Relaxed structures: I4/m Ti5Te4(110) on P42/mnm SnO2(101)

2 cells of Ti5Te4(110) on 2 of SnO2(101), with [001] along [1-1-1]; the film is strained by +4.4% and −2.7% in the plane and −0.3% along its normal. The learned potential PET-MAD placed the film on the substrate, for up to three pairs of terminations. DFT then relaxed up to 6 Å on each side of the interface, with the rest of the substrate held and the rest of the film rigid, and the same atoms of each slab alone.

The interface (56 O, 28 Sn, 16 Te and 20 Ti atoms), relaxed in r2SCAN+rVV10:
120
Lattice="4.7519 5.7317 0 -4.7519 5.7317 0 0 0 46.08" pbc="T T F"
O 1.494 3.852 7.069
O -3.876 6.72 7.07
O 0.876 6.72 7.07
O 1.494 9.583 7.069
Sn 0.182 5.092 7.943
Sn -2.557 7.959 7.943
Sn 2.195 7.959 7.943
Sn 0.182 10.824 7.943
O -0.911 3.379 8.643
O -1.466 6.245 8.641
O 3.286 6.245 8.641
O -0.911 9.11 8.643
O 1.455 2.027 9.824
O -3.832 4.892 9.825
O 0.92 4.892 9.825
O 1.455 7.759 9.824
Sn -2.345 6.088 10.55
Sn 2.407 6.088 10.55
Sn -0.032 3.222 10.55
Sn -0.032 8.953 10.55
O -0.927 1.568 11.371
O -1.452 4.433 11.369
O 3.3 4.433 11.369
O -0.927 7.299 11.371
O 0.924 3.098 12.398
O -3.3 5.964 12.398
O 1.452 5.964 12.398
O 0.923 8.829 12.398
Sn 0 1.436 13.21
Sn -2.376 4.302 13.21
Sn 2.376 4.302 13.21
Sn 0 7.168 13.21
O -1.452 2.64 14.022
O -0.923 5.506 14.022
O 3.828 5.506 14.022
O -1.452 8.372 14.022
O 0.924 1.306 15.055
O -3.3 4.172 15.055
O 1.452 4.172 15.055
O 0.923 7.037 15.055
Sn 0 5.376 15.867
Sn -2.376 8.242 15.867
Sn 2.376 8.242 15.867
Sn 0 11.107 15.867
O -0.924 3.714 16.679
O -1.452 6.58 16.679
O 3.3 6.58 16.679
O -0.923 9.446 16.679
O 1.452 2.38 17.712
O -3.828 5.246 17.712
O 0.923 5.246 17.712
O 1.452 8.111 17.712
Sn 0 3.584 18.524
Sn -2.376 6.45 18.524
Sn 2.376 6.45 18.524
Sn 0 9.316 18.524
O -0.923 1.922 19.336
O -1.452 4.788 19.336
O 3.299 4.788 19.336
O -0.924 7.654 19.336
O 0.932 3.422 20.371
O -3.295 6.303 20.375
O 1.43 6.319 20.355
O 0.93 9.178 20.36
Sn 0 1.748 21.165
Sn -2.363 4.636 21.154
Sn 2.341 4.665 21.176
Sn 0.022 7.544 21.198
O -1.391 2.997 21.973
O -0.956 5.903 21.957
O 3.778 5.871 21.964
O -1.427 8.773 22.043
O -3.299 4.43 22.967
O 1.418 4.532 23.026
O 0.788 1.584 23.104
O 1.025 7.34 23.058
Sn 2.264 2.749 23.793
Sn -2.247 2.857 23.816
Sn -0.146 5.72 23.812
Sn -0.095 11.224 23.826
O -1.266 7.185 24.648
O -1.09 4.221 24.705
O 2.889 7.217 25.265
O 1.508 3.568 25.456
Ti 3.375 6.631 26.941
Te -3.262 6.577 27.071
Ti 1.175 3.587 27.187
Te -0.738 9.6 27.159
Te 0.717 6.245 27.869
Te -1.578 3.413 27.965
Ti -1.497 7.667 28.995
Ti -3.775 4.806 29.08
Ti 0.316 1.827 29.524
Ti 2.714 4.802 29.519
Ti 2.11 7.52 29.934
Ti -0.237 4.705 29.979
Te -0.099 8.942 31.046
Te -2.433 6.104 31.083
Ti 1.903 3.026 31.701
Ti 4.279 5.892 31.701
Te -0.909 2.854 31.918
Te 1.467 5.72 31.918
Te -1.945 8.056 34.233
Te 0.431 10.922 34.233
Ti -0.005 2.155 34.45
Ti 2.371 5.02 34.45
Te -0.432 4.833 35.057
Te 1.944 7.699 35.057
Ti -2.591 6.201 36.202
Ti -0.215 9.067 36.202
Ti 1.513 3.335 36.58
Ti 3.889 6.201 36.58
Ti -1.506 3.319 37.117
Ti 0.87 6.185 37.117
Te -3.664 4.672 38.273
Te -1.288 7.538 38.273
Ti 0.665 1.632 38.509
Ti 3.042 4.497 38.509
Te 0.291 4.287 39.068
Te 2.667 7.153 39.068

The strained slab of I4/m Ti5Te4(110) alone (16 Te and 20 Ti atoms), relaxed in r2SCAN+rVV10:
36
Lattice="4.7519 5.7317 0 -4.7519 5.7317 0 0 0 25.6" pbc="T T F"
Te -3.187 6.597 6.811
Te -0.808 9.462 6.812
Ti 1.193 3.529 7.391
Ti 3.565 6.392 7.39
Te -1.589 3.337 7.608
Te 0.784 6.203 7.609
Ti -3.726 4.671 8.758
Ti -1.352 7.536 8.757
Ti 0.342 1.823 9.287
Ti 2.718 4.69 9.287
Ti -0.321 4.694 9.674
Ti 2.056 7.561 9.673
Te -2.468 6.058 10.801
Te -0.091 8.924 10.8
Ti 1.867 2.998 11.423
Ti 4.243 5.864 11.423
Te -0.945 2.826 11.639
Te 1.431 5.692 11.639
Te -1.981 8.028 13.954
Te 0.395 10.894 13.954
Ti -0.042 2.127 14.171
Ti 2.335 4.993 14.171
Te -0.468 4.806 14.779
Te 1.908 7.671 14.779
Ti -2.627 6.174 15.923
Ti -0.251 9.04 15.923
Ti 1.476 3.307 16.301
Ti 3.852 6.173 16.301
Ti -1.542 3.292 16.839
Ti 0.834 6.158 16.839
Te -3.7 4.644 17.994
Te -1.325 7.51 17.994
Ti 0.629 1.604 18.23
Ti 3.005 4.47 18.23
Te 0.255 4.26 18.789
Te 2.631 7.126 18.789
